Relaxed structures: Pm-3m SrMnO3(111) on P6322 BaAl2O4(0001)

2 cells of SrMnO3(111) on 2 of BaAl2O4(0001), with [01-1] along [11-20]; the film is strained by −3.3% and −3.3% in the plane and +1.5% along its normal. The learned potential PET-MAD placed the film on the substrate, for up to three pairs of terminations. DFT then relaxed up to 6 Å on each side of the interface, with the rest of the substrate held and the rest of the film rigid, and the same atoms of each slab alone.

The interface (20 Al, 10 Ba, 22 Mn, 106 O and 22 Sr atoms), relaxed in r2SCAN+rVV10:
180
Lattice="5.1834 0 0 0 8.9779 0 0 0 60.48" pbc="T T F"
O 2.599 1.495 6.641
O 0.008 5.984 6.641
Ba 5.179 -0.001 6.9
Ba 2.587 4.488 6.9
Al 2.592 1.497 8.37
Al 0 5.986 8.37
O 0.914 1.577 8.946
O 3.506 6.066 8.946
O 3.359 0.008 8.955
O 3.496 2.909 8.952
O 0.767 4.497 8.955
O 0.904 7.398 8.952
Al 5.182 2.993 9.43
Al 2.591 7.482 9.43
Ba 5.183 0.001 11.17
O 0 2.989 11.17
Ba 2.591 4.49 11.17
O 2.592 7.478 11.17
Al 0 2.993 12.911
Al 2.592 7.482 12.911
O 1.823 0 13.388
O 4.272 1.579 13.388
O 1.68 2.91 13.388
O 4.415 4.489 13.388
O 1.68 6.068 13.388
O 4.272 7.399 13.388
Al 2.592 1.496 13.866
Al 0 5.985 13.866
Ba 0 0 15.605
O 2.592 1.496 15.605
Ba 2.592 4.489 15.605
O 0 5.985 15.605
Al 2.592 1.496 17.344
Al 0 5.985 17.344
O 3.361 0 17.822
O 0.911 1.579 17.822
O 3.503 2.91 17.822
O 0.769 4.489 17.822
O 3.503 6.068 17.822
O 0.911 7.399 17.822
Al 0 2.993 18.299
Al 2.592 7.482 18.299
Ba 0 0 20.038
O 0 2.993 20.038
Ba 2.592 4.489 20.038
O 2.592 7.482 20.038
Al 0 2.993 21.778
Al 2.592 7.482 21.778
O 1.823 0 22.255
O 4.272 1.579 22.255
O 1.68 2.91 22.255
O 4.415 4.489 22.255
O 1.68 6.068 22.255
O 4.272 7.399 22.255
Al 5.183 5.988 22.725
Al 2.594 1.5 22.762
Ba 2.531 4.494 24.413
O 2.648 1.574 24.518
O 0.051 6.011 24.454
Ba 5.139 8.939 24.462
Al 5.098 5.994 26.188
Al 2.506 1.447 26.271
O 3.358 6.013 26.456
O 0.771 1.534 26.572
O 0.628 4.452 26.636
O 3.284 8.896 26.64
O 0.854 7.381 26.718
O 3.367 2.818 26.991
Al 5.104 2.94 27.132
Al 2.548 7.409 27.195
Sr 2.267 4.668 28.591
Sr 4.901 8.844 28.646
O 3.232 6.935 28.84
O 0.327 3.018 28.875
O 2.056 0.145 29.334
O 0.792 6.684 29.367
Mn 2.116 7.542 30.172
Mn 4.839 2.966 30.501
O 3.353 3.688 31.087
O 4.749 1.389 31.19
O 2.274 5.938 31.41
Sr 4.804 6.071 31.37
O 3.557 8.2 31.427
Sr 2.196 1.376 31.468
O 0.821 3.772 31.464
O 0.963 8.187 31.59
Mn 2.228 4.527 32.499
Mn 4.798 8.912 32.511
O 3.591 5.173 33.55
O 0.898 0.791 33.645
O 3.5 0.767 33.619
O 2.25 2.982 33.608
Sr 2.227 7.481 33.626
Sr 4.831 2.974 33.742
O 0.982 5.247 33.656
O 4.79 7.49 33.686
Mn 2.228 1.491 34.742
Mn 4.82 5.98 34.742
O 0.932 2.239 35.853
O 3.524 2.239 35.853
Sr 2.228 4.483 35.853
O 4.82 4.483 35.853
O 0.932 6.728 35.853
O 3.524 6.728 35.853
O 2.228 8.972 35.853
Sr 4.82 8.972 35.853
Mn 4.82 2.987 36.963
Mn 2.228 7.476 36.963
Sr 2.228 1.491 38.074
O 4.82 1.491 38.074
O 0.932 3.735 38.074
O 3.524 3.735 38.074
O 2.228 5.98 38.074
Sr 4.82 5.98 38.074
O 0.932 8.224 38.074
O 3.524 8.224 38.074
Mn 2.228 4.483 39.184
Mn 4.82 8.972 39.184
O 0.932 0.742 40.295
O 3.524 0.742 40.295
O 2.228 2.987 40.295
Sr 4.82 2.987 40.295
O 0.932 5.231 40.295
O 3.524 5.231 40.295
Sr 2.228 7.476 40.295
O 4.82 7.476 40.295
Mn 2.228 1.491 41.405
Mn 4.82 5.98 41.405
O 0.932 2.239 42.516
O 3.524 2.239 42.516
Sr 2.228 4.483 42.516
O 4.82 4.483 42.516
O 0.932 6.728 42.516
O 3.524 6.728 42.516
O 2.228 8.972 42.516
Sr 4.82 8.972 42.516
Mn 4.82 2.987 43.626
Mn 2.228 7.476 43.626
Sr 2.228 1.491 44.737
O 4.82 1.491 44.737
O 0.932 3.735 44.737
O 3.524 3.735 44.737
O 2.228 5.98 44.737
Sr 4.82 5.98 44.737
O 0.932 8.224 44.737
O 3.524 8.224 44.737
Mn 2.228 4.483 45.847
Mn 4.82 8.972 45.847
O 0.932 0.742 46.958
O 3.524 0.742 46.958
O 2.228 2.987 46.958
Sr 4.82 2.987 46.958
O 0.932 5.231 46.958
O 3.524 5.231 46.958
Sr 2.228 7.476 46.958
O 4.82 7.476 46.958
Mn 2.23 1.493 48.118
Mn 4.81 5.959 48.102
O 3.574 2.325 48.985
Sr 4.822 0.016 49.062
Sr 2.215 4.444 49.089
O 2.312 8.912 49.132
O 0.912 2.182 49.204
O 4.93 4.487 49.164
O 3.476 6.632 49.266
O 0.889 6.785 49.441
Mn 4.758 2.883 50.279
Mn 2.278 7.585 50.389
O 3.455 3.878 51.113
O 4.271 1.432 51.248
Sr 4.826 5.825 51.421
O 0.741 3.539 51.54
O 3.722 7.921 51.535
O 1.277 8.552 51.634
O 2.072 5.927 51.92
Mn 4.885 0.111 52.166
Mn 2.194 4.187 52.287
Sr 2.353 1.131 53.603
O 4.896 0.462 53.834
O 2.434 3.438 53.785

The strained slab of Pm-3m SrMnO3(111) alone (22 Mn, 66 O and 22 Sr atoms), relaxed in r2SCAN+rVV10:
110
Lattice="5.1834 0 0 0 8.9779 0 0 0 38.4" pbc="T T F"
O 5.167 3.349 6.673
Sr 2.157 4.737 6.948
Sr 4.809 8.744 6.977
O 0.923 6.722 7.117
O 3.497 6.71 7.126
O 2.225 0.149 7.175
Mn 2.214 7.538 8.043
Mn 4.815 3.011 8.29
O 3.383 3.713 9.009
O 4.767 1.438 9.129
O 0.909 3.777 9.203
Sr 4.794 6.074 9.235
O 2.202 5.967 9.341
O 0.886 8.235 9.345
Sr 2.2 1.395 9.378
O 3.51 8.225 9.377
Mn 2.211 4.531 10.398
Mn 4.8 8.941 10.398
O 3.572 5.186 11.442
O 0.925 0.776 11.519
O 3.523 0.772 11.534
O 2.242 2.976 11.479
O 0.957 5.208 11.541
Sr 2.219 7.486 11.495
O 4.819 7.48 11.549
Sr 4.826 2.976 11.598
Mn 2.227 1.495 12.628
Mn 4.819 5.984 12.628
O 0.931 2.243 13.738
O 3.523 2.243 13.738
Sr 2.227 4.488 13.738
O 4.819 4.488 13.738
O 0.931 6.732 13.738
O 3.523 6.732 13.738
O 2.227 8.977 13.738
Sr 4.819 8.977 13.738
Mn 4.819 2.991 14.849
Mn 2.227 7.481 14.849
Sr 2.227 1.495 15.96
O 4.819 1.495 15.96
O 0.931 3.74 15.96
O 3.523 3.74 15.96
O 2.227 5.984 15.96
Sr 4.819 5.984 15.96
O 0.931 8.229 15.96
O 3.523 8.229 15.96
Mn 2.227 4.488 17.07
Mn 4.819 8.977 17.07
O 0.931 0.747 18.18
O 3.523 0.747 18.18
O 2.227 2.991 18.18
Sr 4.819 2.991 18.18
O 0.931 5.236 18.18
O 3.523 5.236 18.18
Sr 2.227 7.481 18.18
O 4.819 7.481 18.18
Mn 2.227 1.495 19.291
Mn 4.819 5.984 19.291
O 0.931 2.243 20.402
O 3.523 2.243 20.402
Sr 2.227 4.488 20.402
O 4.819 4.488 20.402
O 0.931 6.732 20.402
O 3.523 6.732 20.402
O 2.227 8.977 20.402
Sr 4.819 8.977 20.402
Mn 4.819 2.991 21.512
Mn 2.227 7.481 21.512
Sr 2.227 1.495 22.623
O 4.819 1.495 22.623
O 0.931 3.74 22.623
O 3.523 3.74 22.623
O 2.227 5.984 22.623
Sr 4.819 5.984 22.623
O 0.931 8.229 22.623
O 3.523 8.229 22.623
Mn 2.227 4.488 23.733
Mn 4.819 8.977 23.733
O 0.931 0.747 24.844
O 3.523 0.747 24.844
O 2.227 2.991 24.844
Sr 4.819 2.991 24.844
O 0.931 5.236 24.844
O 3.523 5.236 24.844
Sr 2.227 7.481 24.844
O 4.819 7.481 24.844
Mn 2.229 1.497 26.004
Mn 4.809 5.963 25.988
Sr 4.821 0.02 26.948
O 3.573 2.33 26.871
Sr 2.214 4.448 26.975
O 2.311 8.917 27.017
O 0.911 2.186 27.09
O 4.929 4.491 27.05
O 3.475 6.637 27.152
O 0.888 6.789 27.327
Mn 4.756 2.888 28.165
Mn 2.277 7.59 28.275
O 3.454 3.882 28.999
O 4.27 1.437 29.134
Sr 4.825 5.83 29.306
O 0.74 3.543 29.425
O 3.721 7.925 29.421
O 1.276 8.556 29.52
O 2.071 5.932 29.806
Mn 4.884 0.115 30.051
Mn 2.193 4.191 30.173
Sr 2.352 1.135 31.489
O 4.895 0.467 31.72
O 2.433 3.442 31.671

The interface (20 Al, 10 Ba, 22 Mn, 106 O and 22 Sr atoms), relaxed in r2SCAN+rVV10:
180
Lattice="5.1834 0 0 0 8.9779 0 0 0 60.48" pbc="T T F"
O 2.599 1.495 6.799
O 0.008 5.984 6.799
Ba 5.179 -0.001 7.058
Ba 2.587 4.488 7.058
Al 2.592 1.497 8.528
Al 0 5.986 8.528
O 3.359 0.008 9.113
O 0.914 1.577 9.104
O 3.496 2.909 9.11
O 0.767 4.497 9.113
O 3.506 6.066 9.104
O 0.904 7.398 9.11
Al 5.182 2.993 9.588
Al 2.591 7.482 9.588
Ba 5.183 0.001 11.328
O 0 2.989 11.329
Ba 2.591 4.49 11.328
O 2.592 7.478 11.329
Al 0 2.993 13.069
Al 2.592 7.482 13.069
O 1.823 0 13.547
O 4.272 1.579 13.547
O 1.68 2.91 13.547
O 4.415 4.489 13.547
O 1.68 6.068 13.547
O 4.272 7.399 13.547
Al 2.592 1.496 14.024
Al 0 5.985 14.024
Ba 0 0 15.763
O 2.592 1.496 15.763
Ba 2.592 4.489 15.763
O 0 5.985 15.763
Al 2.592 1.496 17.502
Al 0 5.985 17.502
O 3.361 0 17.98
O 0.911 1.579 17.98
O 3.503 2.91 17.98
O 0.769 4.489 17.98
O 3.503 6.068 17.98
O 0.911 7.399 17.98
Al 0 2.993 18.457
Al 2.592 7.482 18.457
Ba 0 0 20.197
O 0 2.993 20.197
Ba 2.592 4.489 20.197
O 2.592 7.482 20.197
Al 0 2.993 21.936
Al 2.592 7.482 21.936
O 1.823 0 22.413
O 4.272 1.579 22.413
O 1.68 2.91 22.413
O 4.415 4.489 22.413
O 1.68 6.068 22.413
O 4.272 7.399 22.413
Al 2.593 1.5 22.911
Al -0.001 5.988 22.907
Ba 2.512 4.372 24.553
Ba 0.063 8.848 24.561
O 2.532 1.668 24.659
O 0.072 6.156 24.656
O 0.208 3.84 26.031
O 2.355 8.341 26.046
Al 2.725 1.057 26.28
Al 5.039 5.537 26.27
O 3.408 5.71 26.836
O 4.35 1.222 26.874
Al 0.203 2.578 27.219
Al 2.378 7.059 27.212
O 1.777 1.891 27.489
O 0.805 6.368 27.48
O 4.781 3.282 28.77
O 3.015 7.738 28.76
Sr 3.126 1.339 29.418
Sr 4.673 5.846 29.428
Mn 0.31 2.98 30.392
Mn 2.312 7.454 30.394
O 2.567 5.8 30.817
O 0.001 1.348 30.858
O 1.95 3.249 30.899
O 0.683 7.798 30.875
O 4.436 4.018 31.274
O 3.379 8.48 31.274
Mn 2.716 4.401 32.181
Mn 5.1 8.901 32.186
O 1.357 0.661 33.13
O 1.283 5.137 33.145
O 4.013 0.761 33.387
Sr 0.073 2.923 33.423
O 2.689 3.007 33.373
O 3.803 5.269 33.363
Sr 2.567 7.419 33.43
O 5.157 7.49 33.359
Mn 2.624 1.431 34.345
Mn 0.014 5.918 34.339
O 1.316 2.175 35.509
O 3.908 2.175 35.509
O 0.021 4.419 35.509
Sr 2.612 4.419 35.509
O 1.316 6.664 35.509
O 3.908 6.664 35.509
Sr 0.021 8.908 35.509
O 2.612 8.908 35.509
Mn 0.021 2.923 36.62
Mn 2.612 7.412 36.62
O 0.021 1.426 37.73
Sr 2.612 1.426 37.73
O 1.316 3.671 37.73
O 3.908 3.671 37.73
Sr 0.021 5.915 37.73
O 2.612 5.915 37.73
O 1.316 8.16 37.73
O 3.908 8.16 37.73
Mn 2.612 4.419 38.841
Mn 0.021 8.908 38.841
O 1.316 0.678 39.951
O 3.908 0.678 39.951
Sr 0.021 2.923 39.951
O 2.612 2.923 39.951
O 1.316 5.167 39.951
O 3.908 5.167 39.951
O 0.021 7.412 39.951
Sr 2.612 7.412 39.951
Mn 2.612 1.426 41.062
Mn 0.021 5.915 41.062
O 1.316 2.175 42.172
O 3.908 2.175 42.172
O 0.021 4.419 42.172
Sr 2.612 4.419 42.172
O 1.316 6.664 42.172
O 3.908 6.664 42.172
Sr 0.021 8.908 42.172
O 2.612 8.908 42.172
Mn 0.021 2.923 43.283
Mn 2.612 7.412 43.283
O 0.021 1.426 44.393
Sr 2.612 1.426 44.393
O 1.316 3.671 44.393
O 3.908 3.671 44.393
Sr 0.021 5.915 44.393
O 2.612 5.915 44.393
O 1.316 8.16 44.393
O 3.908 8.16 44.393
Mn 2.612 4.419 45.504
Mn 0.021 8.908 45.504
O 1.316 0.678 46.614
O 3.908 0.678 46.614
Sr 0.021 2.923 46.614
O 2.612 2.923 46.614
O 1.316 5.167 46.614
O 3.908 5.167 46.614
O 0.021 7.412 46.614
Sr 2.612 7.412 46.614
Mn 2.612 1.426 47.725
Mn 0.021 5.915 47.725
O 3.945 2.196 48.736
Sr 2.623 4.408 48.741
O 2.614 8.899 48.782
O 1.384 2.22 48.898
O 0.066 4.412 48.895
O 1.334 6.619 48.864
O 3.893 6.612 48.879
Sr 0.012 8.927 48.895
Mn 5.17 2.877 49.937
Mn 2.594 7.472 49.962
O 5.147 1.477 51.011
O 3.787 3.668 50.974
Sr 5.175 6.019 51.039
O 1.275 8.179 50.98
O 3.893 8.176 51.001
Sr 2.567 1.327 51.194
O 1.1 3.715 51.424
O 2.574 6.019 51.361
Mn 2.593 4.404 52.023
Mn 5.177 8.804 52.403
O 1.298 0.706 53.23
O 3.853 0.68 53.236
O 0.011 7.18 53.188
Sr 5.106 2.66 53.458
Sr 2.585 7.609 53.48
O 2.899 4.161 53.671

The strained slab of Pm-3m SrMnO3(111) alone (22 Mn, 66 O and 22 Sr atoms), relaxed in r2SCAN+rVV10:
110
Lattice="5.1834 0 0 0 8.9779 0 0 0 38.4" pbc="T T F"
O 2.593 7.667 6.575
Sr 5.176 7.696 6.684
O 0.176 2.52 7.214
O 0.076 5.352 7.268
Mn 0.066 3.91 8.08
Mn 2.588 7.458 8.297
O 1.221 8.501 8.701
O 3.929 8.488 8.786
Sr 2.581 1.646 8.969
O 3.914 3.664 9.154
O 1.32 3.701 9.252
O 2.643 6.043 9.277
Mn 0.036 8.89 10.182
Mn 2.655 4.569 10.297
O 1.381 0.776 11.139
O 3.947 0.783 11.215
O 2.656 2.974 11.337
Sr 0.056 3.029 11.411
O 1.411 5.199 11.45
O 3.944 5.184 11.405
O 0.069 7.432 11.386
Sr 2.656 7.446 11.475
Mn 2.653 1.489 12.414
Mn 0.062 5.968 12.429
O 1.351 2.208 13.565
O 3.943 2.208 13.565
O 0.055 4.452 13.565
Sr 2.647 4.452 13.565
O 1.351 6.697 13.565
O 3.943 6.697 13.565
Sr 0.055 8.941 13.565
O 2.647 8.941 13.565
Mn 0.055 2.956 14.676
Mn 2.647 7.445 14.676
O 0.055 1.46 15.786
Sr 2.647 1.46 15.786
O 1.351 3.704 15.786
O 3.943 3.704 15.786
Sr 0.055 5.949 15.786
O 2.647 5.949 15.786
O 1.351 8.193 15.786
O 3.943 8.193 15.786
Mn 2.647 4.452 16.897
Mn 0.055 8.941 16.897
O 1.351 0.711 18.007
O 3.943 0.711 18.007
Sr 0.055 2.956 18.007
O 2.647 2.956 18.007
O 1.351 5.2 18.007
O 3.943 5.2 18.007
O 0.055 7.445 18.007
Sr 2.647 7.445 18.007
Mn 2.647 1.46 19.118
Mn 0.055 5.949 19.118
O 1.351 2.208 20.228
O 3.943 2.208 20.228
O 0.055 4.452 20.228
Sr 2.647 4.452 20.228
O 1.351 6.697 20.228
O 3.943 6.697 20.228
Sr 0.055 8.941 20.228
O 2.647 8.941 20.228
Mn 0.055 2.956 21.339
Mn 2.647 7.445 21.339
O 0.055 1.46 22.449
Sr 2.647 1.46 22.449
O 1.351 3.704 22.449
O 3.943 3.704 22.449
Sr 0.055 5.949 22.449
O 2.647 5.949 22.449
O 1.351 8.193 22.449
O 3.943 8.193 22.449
Mn 2.647 4.452 23.56
Mn 0.055 8.941 23.56
O 1.351 0.711 24.67
O 3.943 0.711 24.67
Sr 0.055 2.956 24.67
O 2.647 2.956 24.67
O 1.351 5.2 24.67
O 3.943 5.2 24.67
O 0.055 7.445 24.67
Sr 2.647 7.445 24.67
Mn 2.647 1.46 25.781
Mn 0.055 5.949 25.781
O 3.98 2.229 26.792
Sr 2.658 4.441 26.797
O 2.648 8.932 26.838
O 3.927 6.645 26.934
O 1.368 6.652 26.92
O 1.419 2.253 26.954
O 0.1 4.445 26.951
Sr 0.047 8.96 26.951
Mn 0.021 2.91 27.993
Mn 2.628 7.505 28.018
O 3.821 3.701 29.03
O 1.309 8.212 29.036
O 5.182 1.51 29.067
Sr 0.026 6.052 29.095
O 3.927 8.209 29.057
Sr 2.602 1.36 29.249
O 2.608 6.052 29.417
O 1.135 3.748 29.48
Mn 2.627 4.437 30.079
Mn 0.028 8.837 30.459
O 0.046 7.213 31.244
O 1.333 0.739 31.286
O 3.888 0.713 31.292
Sr 5.141 2.693 31.514
Sr 2.62 7.643 31.536
O 2.933 4.194 31.727

The interface (20 Al, 10 Ba, 22 Mn, 106 O and 22 Sr atoms), relaxed in r2SCAN+rVV10:
180
Lattice="5.1834 0 0 0 8.9779 0 0 0 60.48" pbc="T T F"
Al 2.585 1.495 7.574
Al 5.177 5.984 7.574
O 3.333 0.004 7.792
O 0.919 1.592 7.784
O 3.5 2.888 7.804
O 0.742 4.493 7.792
O 3.511 6.081 7.784
O 0.908 7.376 7.804
Al 5.178 2.991 8.224
Al 2.587 7.48 8.224
Ba 5.179 -0.001 9.958
O 0.004 2.99 9.974
Ba 2.587 4.488 9.958
O 2.596 7.479 9.974
Al 0 2.993 11.713
Al 2.592 7.482 11.713
O 1.823 0 12.19
O 4.272 1.579 12.19
O 1.68 2.91 12.19
O 4.415 4.489 12.19
O 1.68 6.068 12.19
O 4.272 7.399 12.19
Al 2.592 1.496 12.668
Al 0 5.985 12.668
Ba 0 0 14.407
O 2.592 1.496 14.407
Ba 2.592 4.489 14.407
O 0 5.985 14.407
Al 2.592 1.496 16.146
Al 0 5.985 16.146
O 3.361 0 16.623
O 0.911 1.579 16.623
O 3.503 2.91 16.623
O 0.769 4.489 16.623
O 3.503 6.068 16.623
O 0.911 7.399 16.623
Al 0 2.993 17.101
Al 2.592 7.482 17.101
Ba 0 0 18.84
O 0 2.993 18.84
Ba 2.592 4.489 18.84
O 2.592 7.482 18.84
Al 0 2.993 20.579
Al 2.592 7.482 20.579
O 1.823 0 21.057
O 4.272 1.579 21.057
O 1.68 2.91 21.057
O 4.415 4.489 21.057
O 1.68 6.068 21.057
O 4.272 7.399 21.057
Al 2.592 1.496 21.534
Al 0 5.985 21.534
Ba 2.552 4.456 23.222
Ba 5.166 8.917 23.237
O 2.705 1.703 23.27
O 5.103 5.932 23.281
Al 2.57 1.404 24.984
Al 5.095 5.84 25.034
O 3.293 8.793 25.129
O 0.846 1.414 25.3
O 0.607 4.264 25.402
O 0.875 7.221 25.491
O 3.434 5.986 25.584
O 3.467 2.575 25.922
Al 2.536 7.45 25.907
Al 0.012 2.756 26.076
Ba 2.221 4.489 27.541
Ba 5.091 8.805 27.496
O 2.677 8.021 27.63
O 0.648 2.316 27.756
O 4.612 4.386 28.237
O 0.864 6.571 28.39
Mn 4.98 3.036 29.229
Mn 2.189 7.294 29.236
O 4.931 1.33 30.125
O 3.741 8.088 30.142
O 1.148 3.581 30.213
O 2.448 5.847 30.312
Sr 2.338 1.383 30.355
Sr 4.917 5.848 30.368
O 1.197 8.185 30.405
O 3.672 3.525 30.475
Mn 4.886 8.873 31.304
Mn 2.356 4.372 31.425
O 3.57 0.648 32.419
O 0.98 0.67 32.524
O 0.987 5.13 32.472
O 4.888 7.382 32.514
O 2.27 2.893 32.558
Sr 4.904 2.867 32.576
O 3.572 5.117 32.583
Sr 2.318 7.379 32.552
Mn 2.298 1.381 33.617
Mn 4.912 5.884 33.626
O 1.026 2.128 34.741
O 3.618 2.128 34.741
Sr 2.322 4.372 34.741
O 4.913 4.372 34.741
O 1.026 6.617 34.741
O 3.618 6.617 34.741
O 2.322 8.861 34.741
Sr 4.913 8.861 34.741
Mn 4.913 2.876 35.852
Mn 2.322 7.365 35.852
Sr 2.322 1.38 36.962
O 4.913 1.38 36.962
O 1.026 3.624 36.962
O 3.618 3.624 36.962
O 2.322 5.869 36.962
Sr 4.913 5.869 36.962
O 1.026 8.113 36.962
O 3.618 8.113 36.962
Mn 2.322 4.372 38.073
Mn 4.913 8.861 38.073
O 1.026 0.632 39.183
O 3.618 0.632 39.183
O 2.322 2.876 39.183
Sr 4.913 2.876 39.183
O 1.026 5.121 39.183
O 3.618 5.121 39.183
Sr 2.322 7.365 39.183
O 4.913 7.365 39.183
Mn 2.322 1.38 40.294
Mn 4.913 5.869 40.294
O 1.026 2.128 41.404
O 3.618 2.128 41.404
Sr 2.322 4.372 41.404
O 4.913 4.372 41.404
O 1.026 6.617 41.404
O 3.618 6.617 41.404
O 2.322 8.861 41.404
Sr 4.913 8.861 41.404
Mn 4.913 2.876 42.515
Mn 2.322 7.365 42.515
Sr 2.322 1.38 43.625
O 4.913 1.38 43.625
O 1.026 3.624 43.625
O 3.618 3.624 43.625
O 2.322 5.869 43.625
Sr 4.913 5.869 43.625
O 1.026 8.113 43.625
O 3.618 8.113 43.625
Mn 2.322 4.372 44.736
Mn 4.913 8.861 44.736
O 1.026 0.632 45.846
O 3.618 0.632 45.846
O 2.322 2.876 45.846
Sr 4.913 2.876 45.846
O 1.026 5.121 45.846
O 3.618 5.121 45.846
Sr 2.322 7.365 45.846
O 4.913 7.365 45.846
Mn 2.322 1.38 46.957
Mn 4.913 5.869 46.957
O 0.989 2.149 47.968
Sr 2.311 4.362 47.973
O 2.32 8.852 48.014
O 3.55 2.173 48.13
O 4.869 4.365 48.127
O 1.042 6.565 48.111
O 3.6 6.572 48.096
Sr 4.922 8.88 48.127
Mn 4.947 2.83 49.17
Mn 2.34 7.426 49.194
O 4.97 1.43 50.243
O 1.147 3.621 50.206
O 1.042 8.129 50.233
O 3.659 8.132 50.212
Sr 4.943 5.972 50.271
Sr 2.367 1.28 50.426
O 2.36 5.972 50.593
O 3.834 3.669 50.656
Mn 2.341 4.357 51.255
Mn 4.94 8.757 51.635
O 4.923 7.133 52.42
O 1.081 0.633 52.468
O 3.636 0.659 52.462
Sr 5.011 2.613 52.69
Sr 2.349 7.563 52.712
O 2.035 4.114 52.903
